Relaxed structures: Fm-3m Al(111) on I4/m Nb21S8(110)

18 cells of Al(111) on 3 of Nb21S8(110), with [4-3-1] along [001]; the film is strained by −0.5% and −2.5% in the plane and +1.4% along its normal. The learned potential PET-MAD placed the film on the substrate, for up to three pairs of terminations. DFT then relaxed up to 6 Å on each side of the interface, with the rest of the substrate held and the rest of the film rigid, and the same atoms of each slab alone.

The interface (Al108Nb63S24), relaxed in r2SCAN+rVV10:
195
Lattice="10.0776 0 0 -1.6796 11.8796 0 0 0 38.4" pbc="T T F"
S 0.002 10.873 6.83
S 3.361 10.873 6.83
S 6.72 10.873 6.83
Nb 1.681 7.135 7.236
Nb 5.04 7.135 7.236
Nb 8.399 7.135 7.236
Nb 0.005 0.841 7.388
Nb 3.364 0.841 7.388
Nb 6.723 0.841 7.388
S -0.002 5.306 7.637
S 3.357 5.306 7.637
S 6.716 5.306 7.637
S 1.681 2.452 8.313
S 5.04 2.452 8.313
S 8.399 2.452 8.313
Nb 1.684 9.619 8.312
Nb 5.043 9.619 8.312
Nb 8.402 9.619 8.312
Nb 1.684 0.011 9.256
Nb 5.043 0.011 9.256
Nb 8.402 0.011 9.256
Nb 0 7.224 9.307
Nb 3.359 7.224 9.307
Nb 6.718 7.224 9.307
Nb 1.678 4.636 9.442
Nb 5.037 4.636 9.442
Nb 8.396 4.636 9.442
S 0.002 9.506 10.205
S 3.361 9.506 10.205
S 6.72 9.506 10.205
Nb -0.001 2.194 10.279
Nb 3.358 2.194 10.279
Nb 6.718 2.194 10.279
S 1.68 6.835 11.218
S 5.039 6.835 11.218
S 8.398 6.835 11.218
Nb 1.681 10.867 11.55
Nb 5.04 10.867 11.55
Nb 8.4 10.867 11.55
S 1.68 0.891 11.695
S 5.039 0.891 11.695
S 8.399 0.891 11.695
Nb 0.001 5.093 11.721
Nb 3.36 5.093 11.721
Nb 6.72 5.093 11.721
Nb 0 8.354 12.406
Nb 3.359 8.354 12.406
Nb 6.718 8.354 12.406
Nb 1.681 3.069 12.792
Nb 5.041 3.067 12.79
Nb 8.4 3.062 12.796
Nb 5.039 6.322 13.745
Nb 8.398 6.324 13.748
Nb 1.679 6.33 13.755
Nb 6.725 11.747 13.943
Nb 0.005 11.757 13.948
Nb 3.352 11.751 13.94
S -0.001 1.786 14.26
S 3.362 1.787 14.259
S 6.713 1.779 14.261
Nb 1.686 9.517 14.533
Nb 5.034 9.515 14.497
Nb 8.423 9.522 14.509
Nb 0.004 4.381 14.847
Nb 3.356 4.384 14.849
Nb 6.72 4.368 14.845
Nb 0.006 7.505 15.743
Nb 3.363 7.498 15.726
Nb 6.737 7.5 15.699
Nb 1.681 2.367 15.98
Nb 5.036 2.366 15.986
Nb 8.392 2.362 15.981
S 0.019 10.098 16.341
S 3.364 10.076 16.33
S 6.729 10.149 16.255
Nb 0.002 0.125 16.635
Nb 3.381 0.063 16.645
Nb 6.701 0.122 16.589
Nb 5.073 5.511 16.829
Nb 8.375 5.48 16.829
Nb 1.661 5.553 16.869
Nb 5.127 8.84 17.656
Nb 8.36 8.892 17.692
Nb 1.702 8.797 17.835
Nb -0.012 3.532 17.978
Nb 3.344 3.645 17.988
Nb 6.667 3.542 18.063
Al 1.776 1.314 18.523
Al 4.975 1.363 18.599
Al 8.308 1.418 18.594
Al -0.193 6.747 18.606
Al 3.518 6.717 18.578
Al 6.764 6.709 18.638
Al 5.099 11.191 19.193
Al 1.771 11.074 19.416
Al 8.331 11.328 19.381
Al 8.405 4.585 19.921
Al 1.521 4.831 19.884
Al 5.033 4.822 19.915
Al 3.771 9.063 19.984
Al 6.768 9.055 20
Al -0.235 9.209 19.973
Al 1.701 7.472 20.34
Al 0.123 2.341 20.363
Al 3.131 2.673 20.418
Al 6.413 2.404 20.738
Al 8.167 0.192 21.398
Al 3.676 11.53 21.52
Al 4.834 6.73 22.018
Al 7.492 7.389 22.24
Al 0.972 10.693 22.16
Al 6.809 4.734 22.325
Al -0.588 5.404 22.288
Al 8.261 10.067 22.264
Al 0.723 0.743 22.375
Al 1.415 3.409 22.448
Al 2.166 5.993 22.423
Al 0.115 8.037 22.418
Al 5.54 9.517 22.374
Al 3.537 1.351 22.524
Al 8.615 2.692 22.456
Al 4.215 4.048 22.451
Al 2.911 8.74 22.459
Al 6.477 0.556 24.71
Al 9.183 1.216 24.71
Al 1.811 1.876 24.71
Al 4.517 2.536 24.71
Al 7.223 3.196 24.71
Al -0.148 3.856 24.71
Al 2.558 4.516 24.71
Al 5.264 5.176 24.71
Al 7.97 5.836 24.71
Al 0.598 6.496 24.71
Al 3.304 7.156 24.71
Al 6.01 7.816 24.71
Al 8.716 8.476 24.71
Al 1.345 9.136 24.71
Al 4.051 9.796 24.71
Al 6.757 10.456 24.71
Al -0.615 11.116 24.71
Al 2.091 11.776 24.71
Al 2.216 0.336 27.038
Al 4.922 0.996 27.038
Al 7.628 1.656 27.038
Al 0.256 2.316 27.038
Al 2.962 2.976 27.038
Al 5.668 3.636 27.038
Al 8.374 4.296 27.038
Al 1.003 4.956 27.038
Al 3.709 5.616 27.038
Al 6.415 6.276 27.038
Al -0.957 6.936 27.038
Al 1.749 7.596 27.038
Al 4.455 8.256 27.038
Al 7.161 8.916 27.038
Al -0.21 9.576 27.038
Al 2.495 10.236 27.038
Al 5.202 10.896 27.038
Al 7.907 11.556 27.038
Al 8.048 0.109 29.361
Al 0.676 0.769 29.361
Al 3.382 1.429 29.361
Al 6.088 2.089 29.361
Al 8.794 2.749 29.361
Al 1.423 3.409 29.361
Al 4.129 4.069 29.361
Al 6.835 4.729 29.361
Al -0.537 5.389 29.361
Al 2.169 6.049 29.361
Al 4.875 6.708 29.361
Al 7.581 7.369 29.361
Al 0.21 8.029 29.361
Al 2.916 8.688 29.361
Al 5.622 9.348 29.361
Al 8.328 10.008 29.361
Al 0.956 10.668 29.361
Al 3.662 11.328 29.361
Al 6.498 0.549 31.702
Al 9.204 1.209 31.702
Al 1.832 1.869 31.702
Al 4.538 2.529 31.702
Al 7.244 3.189 31.702
Al -0.127 3.849 31.702
Al 2.579 4.509 31.702
Al 5.285 5.169 31.702
Al 7.991 5.829 31.702
Al 0.619 6.489 31.702
Al 3.325 7.149 31.702
Al 6.031 7.809 31.702
Al 8.737 8.469 31.702
Al 1.366 9.129 31.702
Al 4.072 9.789 31.702
Al 6.778 10.449 31.702
Al -0.594 11.109 31.702
Al 2.112 11.769 31.702

The strained slab of Fm-3m Al(111) alone (Al108), relaxed in r2SCAN+rVV10:
108
Lattice="10.0776 0 0 -1.6796 11.8796 0 0 0 25.6" pbc="T T F"
Al 2.194 0.287 6.995
Al 4.9 0.947 6.995
Al 7.606 1.607 6.995
Al 0.234 2.267 6.995
Al 2.94 2.927 6.995
Al 5.646 3.587 6.995
Al 8.352 4.247 6.995
Al 0.981 4.907 6.995
Al 3.687 5.567 6.995
Al 6.393 6.227 6.995
Al 9.099 6.887 6.995
Al 1.727 7.547 6.995
Al 4.433 8.207 6.995
Al 7.139 8.867 6.995
Al -0.232 9.527 6.995
Al 2.474 10.187 6.995
Al 5.18 10.847 6.995
Al 7.886 11.507 6.995
Al 8.027 0.066 9.343
Al 0.656 0.726 9.343
Al 3.362 1.386 9.343
Al 6.068 2.046 9.343
Al 8.774 2.706 9.343
Al 1.402 3.366 9.343
Al 4.108 4.026 9.343
Al 6.814 4.686 9.343
Al -0.557 5.346 9.343
Al 2.149 6.006 9.343
Al 4.855 6.666 9.343
Al 7.561 7.326 9.343
Al 0.189 7.986 9.343
Al 2.895 8.646 9.343
Al 5.601 9.306 9.343
Al 8.307 9.966 9.343
Al 0.936 10.626 9.343
Al 3.642 11.286 9.343
Al 6.489 0.504 11.634
Al 9.195 1.164 11.634
Al 1.823 1.824 11.634
Al 4.529 2.484 11.634
Al 7.235 3.144 11.634
Al -0.136 3.804 11.634
Al 2.57 4.464 11.634
Al 5.276 5.124 11.634
Al 7.982 5.784 11.634
Al 0.61 6.444 11.634
Al 3.316 7.104 11.634
Al 6.022 7.764 11.634
Al 8.728 8.424 11.634
Al 1.357 9.084 11.634
Al 4.063 9.744 11.634
Al 6.769 10.404 11.634
Al -0.603 11.064 11.634
Al 2.103 11.724 11.634
Al 2.228 0.284 13.963
Al 4.934 0.944 13.963
Al 7.64 1.604 13.963
Al 0.268 2.264 13.963
Al 2.974 2.924 13.963
Al 5.68 3.584 13.963
Al 8.386 4.244 13.963
Al 1.015 4.904 13.963
Al 3.721 5.564 13.963
Al 6.427 6.224 13.963
Al -0.945 6.884 13.963
Al 1.761 7.544 13.963
Al 4.467 8.204 13.963
Al 7.173 8.864 13.963
Al -0.198 9.524 13.963
Al 2.508 10.184 13.963
Al 5.214 10.844 13.963
Al 7.92 11.504 13.963
Al 8.06 0.057 16.285
Al 0.689 0.717 16.285
Al 3.395 1.377 16.285
Al 6.101 2.037 16.285
Al 8.807 2.697 16.285
Al 1.435 3.357 16.285
Al 4.141 4.017 16.285
Al 6.847 4.677 16.285
Al -0.524 5.337 16.285
Al 2.182 5.997 16.285
Al 4.888 6.657 16.285
Al 7.594 7.317 16.285
Al 0.222 7.977 16.285
Al 2.928 8.637 16.285
Al 5.634 9.297 16.285
Al 8.34 9.957 16.285
Al 0.969 10.617 16.285
Al 3.675 11.277 16.285
Al 6.51 0.498 18.627
Al 9.216 1.158 18.627
Al 1.845 1.818 18.627
Al 4.551 2.478 18.627
Al 7.257 3.138 18.627
Al -0.115 3.798 18.627
Al 2.591 4.458 18.627
Al 5.297 5.118 18.627
Al 8.003 5.778 18.627
Al 0.632 6.438 18.627
Al 3.338 7.098 18.627
Al 6.044 7.758 18.627
Al 8.75 8.418 18.627
Al 1.378 9.078 18.627
Al 4.084 9.738 18.627
Al 6.79 10.398 18.627
Al -0.581 11.057 18.627
Al 2.125 11.717 18.627
